Relaxed structures: Pmc21 AlGaN2(010) [wurtzite (10-10)] on Pmn21 Cu3AsS4(110)

4 cells of AlGaN2(010) on 1 of Cu3AsS4(110), with [100] along [001]; the film is strained by −2.8% and −4.4% in the plane and +2.5% along its normal. The learned potential PET-MAD placed the film on the substrate, for up to three pairs of terminations. DFT then relaxed up to 6 Å on each side of the interface, with the rest of the substrate held and the rest of the film rigid, and the same atoms of each slab alone.

The interface (32 Al, 10 As, 30 Cu, 32 Ga, 64 N and 40 S atoms), relaxed in r2SCAN+rVV10:
208
Lattice="6.1074 0 0 0 9.7234 0 0 0 60.48" pbc="T T F"
S 3.785 2.035 7.635
S 0.773 4.373 8.107
Cu 5.856 2.414 8.295
Cu 2.853 3.802 8.596
S 3.757 8.398 8.769
S 0.78 0.653 9.138
As 3.045 0.705 9.237
Cu 5.821 8.487 9.478
As 0.02 4.949 10.098
S 3.888 5.043 10.075
Cu 3.115 7.124 10.509
S 0.856 6.981 10.556
Cu 6.067 1.437 11.137
S 3.796 1.427 11.251
Cu 3.044 3.56 11.614
S 0.765 3.526 11.65
S 3.849 7.721 12.547
Cu 6.103 7.721 12.537
S 0.753 0.115 12.857
Cu 3.01 0.062 12.889
Cu 6.064 4.267 13.645
S 3.807 4.242 13.701
S 0.817 6.306 14.115
As 3.055 6.324 14.095
S 3.871 0.81 14.844
As 0.002 0.792 14.864
Cu 3.01 2.849 15.314
S 0.753 2.874 15.258
S 3.807 7.001 16.102
Cu 6.064 7.054 16.07
S 0.779 9.144 16.441
Cu 3.048 9.139 16.446
S 3.833 3.506 17.333
Cu 6.101 3.51 17.328
S 0.753 5.648 17.672
Cu 3.01 5.596 17.705
S 3.807 0.052 18.516
Cu 6.064 0.077 18.46
S 0.817 2.116 18.93
As 3.055 2.134 18.91
As 0.002 6.326 19.679
S 3.871 6.344 19.659
S 0.753 8.408 20.073
Cu 3.01 8.383 20.129
S 3.807 2.811 20.918
Cu 6.064 2.864 20.885
Cu 3.048 4.95 21.261
S 0.779 4.954 21.256
S 3.833 9.039 22.148
Cu 6.101 9.043 22.143
Cu 3.01 1.406 22.52
S 0.753 1.459 22.487
S 3.807 5.585 23.331
Cu 6.064 5.611 23.275
S 0.817 7.65 23.745
As 3.055 7.667 23.725
As 0.002 2.136 24.494
S 3.871 2.154 24.474
S 0.753 4.218 24.888
Cu 3.01 4.193 24.944
Cu 6.061 8.23 25.701
S 3.806 8.283 25.785
S 0.82 0.682 25.941
Cu 3.104 0.71 26.098
Cu 5.96 4.831 26.976
S 3.705 4.996 26.972
S 0.677 6.942 27.46
Cu 2.921 7.15 27.638
Cu 5.777 1.233 27.794
S 3.628 1.361 28.277
S 0.687 3.213 28.36
As 2.932 3.446 28.39
As 5.925 8.69 28.693
S 3.846 8.151 29.509
Cu 6.048 4.229 30.118
S 3.857 4.296 30.281
S 0.903 9.483 30.467
Cu 3.08 6.336 30.604
Cu 3.421 0.421 30.71
S 0.841 6.017 30.852
N 3.571 1.551 32.37
Ga 3.566 3.445 32.439
N 0.541 1.717 32.545
Ga 0.533 3.537 32.502
N 0.553 6.572 32.5
N 3.582 6.624 32.532
Ga 0.548 8.514 32.477
Ga 3.585 8.477 32.583
Al 5.122 1.17 33.341
Al 2.047 1.167 33.379
N 2.088 4.174 33.422
N 5.071 4.17 33.408
Al 2.114 6.025 33.43
Al 5.071 6.02 33.371
N 2.042 9.04 33.516
N 5.146 9.041 33.474
N 2.077 1.737 35.182
N 5.096 1.731 35.16
Al 2.066 3.579 35.226
Al 5.107 3.576 35.215
N 2.057 6.59 35.203
N 5.131 6.589 35.163
Al 5.127 8.443 35.248
Al 2.058 8.441 35.272
N 0.53 4.093 36.143
Ga 0.53 1.173 36.158
Ga 3.591 1.156 36.175
N 3.59 4.107 36.154
Ga 0.531 6.007 36.183
Ga 3.6 6.02 36.178
N 0.533 8.973 36.174
N 3.597 8.956 36.165
N 0.536 1.666 38.037
N 3.59 1.666 38.037
Ga 0.536 3.586 38.017
Ga 3.59 3.586 38.017
N 0.536 6.528 38.037
N 3.59 6.528 38.037
Ga 0.536 8.447 38.017
Ga 3.59 8.447 38.017
Al 2.063 1.142 38.965
Al 5.117 1.142 38.965
N 2.063 4.148 39.02
N 5.116 4.148 39.02
Al 2.063 6.004 38.965
Al 5.117 6.004 38.965
N 2.063 9.01 39.02
N 5.116 9.01 39.02
N 2.063 1.72 40.743
N 5.117 1.72 40.743
N 2.063 6.582 40.743
N 5.117 6.582 40.743
Al 2.063 3.575 40.798
Al 5.116 3.575 40.798
Al 2.063 8.436 40.798
Al 5.116 8.436 40.798
Ga 0.536 1.155 41.746
Ga 3.59 1.155 41.746
N 0.536 4.097 41.726
N 3.589 4.097 41.726
Ga 0.536 6.017 41.746
Ga 3.59 6.017 41.746
N 0.536 8.959 41.726
N 3.589 8.959 41.726
N 0.536 1.666 43.61
N 3.59 1.666 43.61
Ga 0.536 3.586 43.59
Ga 3.59 3.586 43.59
N 0.536 6.528 43.61
N 3.59 6.528 43.61
Ga 0.536 8.447 43.59
Ga 3.59 8.447 43.59
Al 2.063 1.142 44.538
Al 5.117 1.142 44.538
Al 2.063 6.004 44.538
Al 5.117 6.004 44.538
N 2.063 4.148 44.593
N 5.116 4.148 44.593
N 2.063 9.01 44.593
N 5.116 9.01 44.593
N 2.063 1.72 46.316
N 5.117 1.72 46.316
N 2.063 6.582 46.316
N 5.117 6.582 46.316
Al 2.063 3.575 46.371
Al 5.116 3.575 46.371
Al 2.063 8.436 46.371
Al 5.116 8.436 46.371
Ga 0.536 1.155 47.319
Ga 3.59 1.155 47.319
N 0.536 4.097 47.299
N 3.589 4.097 47.299
Ga 0.536 6.017 47.319
Ga 3.59 6.017 47.319
N 0.536 8.959 47.299
N 3.589 8.959 47.299
N 0.534 1.672 49.173
N 3.588 1.672 49.173
Ga 0.535 3.597 49.171
Ga 3.588 3.597 49.171
N 0.534 6.534 49.173
N 3.588 6.534 49.173
Ga 0.535 8.459 49.171
Ga 3.588 8.459 49.171
Al 2.061 1.135 50.064
Al 5.115 1.135 50.064
Al 2.061 5.996 50.064
Al 5.115 5.996 50.064
N 2.062 4.151 50.173
N 5.116 4.151 50.173
N 2.062 9.013 50.173
N 5.116 9.013 50.173
N 2.06 1.735 51.872
N 5.114 1.735 51.872
N 2.06 6.597 51.872
N 5.114 6.597 51.872
Al 2.063 3.576 52.014
Al 5.116 3.576 52.014
Al 2.063 8.438 52.014
Al 5.116 8.438 52.014
Ga 0.533 0.983 52.635
Ga 3.587 0.983 52.635
Ga 0.533 5.845 52.635
Ga 3.587 5.845 52.635
N 0.535 4.062 52.875
N 3.588 4.062 52.875
N 0.535 8.924 52.875
N 3.588 8.924 52.875

The strained slab of Pmc21 AlGaN2(010) [wurtzite (10-10)] alone (32 Al, 32 Ga and 64 N atoms), relaxed in r2SCAN+rVV10:
128
Lattice="6.1074 0 0 0 9.7234 0 0 0 33.6" pbc="T T F"
N 0.522 1.663 6.59
N 3.576 1.663 6.59
N 0.522 6.525 6.59
N 3.576 6.525 6.59
Ga 0.522 3.447 6.815
Ga 3.575 3.447 6.815
Ga 0.522 8.308 6.815
Ga 3.575 8.308 6.815
Al 2.049 1.171 7.446
Al 5.102 1.171 7.446
Al 2.049 6.033 7.446
Al 5.102 6.033 7.446
N 2.049 4.191 7.594
N 5.102 4.191 7.594
N 2.049 9.053 7.594
N 5.102 9.053 7.594
N 2.049 1.738 9.296
N 5.103 1.738 9.296
N 2.049 6.599 9.296
N 5.103 6.599 9.296
Al 2.049 3.582 9.398
Al 5.102 3.582 9.398
Al 2.049 8.444 9.398
Al 5.102 8.444 9.398
Ga 0.522 1.177 10.293
Ga 3.576 1.177 10.293
N 0.522 4.116 10.294
N 3.576 4.116 10.294
Ga 0.522 6.038 10.293
Ga 3.576 6.038 10.293
N 0.522 8.977 10.294
N 3.576 8.977 10.294
Ga 0.523 3.599 12.149
Ga 3.576 3.599 12.149
Ga 0.523 8.46 12.149
Ga 3.576 8.46 12.149
N 0.523 1.679 12.169
N 3.576 1.679 12.169
N 0.523 6.541 12.169
N 3.576 6.541 12.169
Al 2.05 1.155 13.097
Al 5.104 1.155 13.097
Al 2.05 6.017 13.097
Al 5.104 6.017 13.097
N 2.049 4.162 13.152
N 5.103 4.162 13.152
N 2.049 9.023 13.152
N 5.103 9.023 13.152
N 2.05 1.733 14.875
N 5.103 1.733 14.875
Al 2.049 3.588 14.93
Al 5.103 3.588 14.93
N 2.05 6.595 14.875
N 5.103 6.595 14.875
Al 2.049 8.449 14.93
Al 5.103 8.449 14.93
Ga 0.523 1.168 15.878
Ga 3.577 1.168 15.878
N 0.522 4.11 15.858
N 3.576 4.11 15.858
Ga 0.523 6.03 15.878
Ga 3.577 6.03 15.878
N 0.522 8.972 15.858
N 3.576 8.972 15.858
N 0.523 1.679 17.742
N 3.576 1.679 17.742
Ga 0.523 3.599 17.722
Ga 3.576 3.599 17.722
N 0.523 6.541 17.742
N 3.576 6.541 17.742
Ga 0.523 8.46 17.722
Ga 3.576 8.46 17.722
Al 2.05 1.155 18.67
Al 5.104 1.155 18.67
N 2.049 4.162 18.725
N 5.103 4.162 18.725
Al 2.05 6.017 18.67
Al 5.104 6.017 18.67
N 2.049 9.023 18.725
N 5.103 9.023 18.725
N 2.05 1.733 20.448
N 5.103 1.733 20.448
N 2.05 6.595 20.448
N 5.103 6.595 20.448
Al 2.049 3.588 20.503
Al 5.103 3.588 20.503
Al 2.049 8.449 20.503
Al 5.103 8.449 20.503
N 0.522 4.11 21.431
N 3.576 4.11 21.431
N 0.522 8.972 21.431
N 3.576 8.972 21.431
Ga 0.523 1.168 21.451
Ga 3.577 1.168 21.451
Ga 0.523 6.03 21.451
Ga 3.577 6.03 21.451
N 0.52 1.685 23.305
N 3.574 1.685 23.305
Ga 0.521 3.61 23.303
Ga 3.575 3.61 23.303
N 0.52 6.547 23.305
N 3.574 6.547 23.305
Ga 0.521 8.472 23.303
Ga 3.575 8.472 23.303
Al 2.048 1.148 24.196
Al 5.101 1.148 24.196
Al 2.048 6.009 24.196
Al 5.101 6.009 24.196
N 2.048 4.164 24.305
N 5.102 4.164 24.305
N 2.048 9.026 24.305
N 5.102 9.026 24.305
N 2.047 1.748 26.004
N 5.1 1.748 26.004
N 2.047 6.61 26.004
N 5.1 6.61 26.004
Al 2.049 3.589 26.146
Al 5.103 3.589 26.146
Al 2.049 8.451 26.146
Al 5.103 8.451 26.146
Ga 0.52 0.996 26.768
Ga 3.573 0.996 26.768
Ga 0.52 5.858 26.768
Ga 3.573 5.858 26.768
N 0.521 4.075 27.007
N 3.575 4.075 27.007
N 0.521 8.937 27.007
N 3.575 8.937 27.007
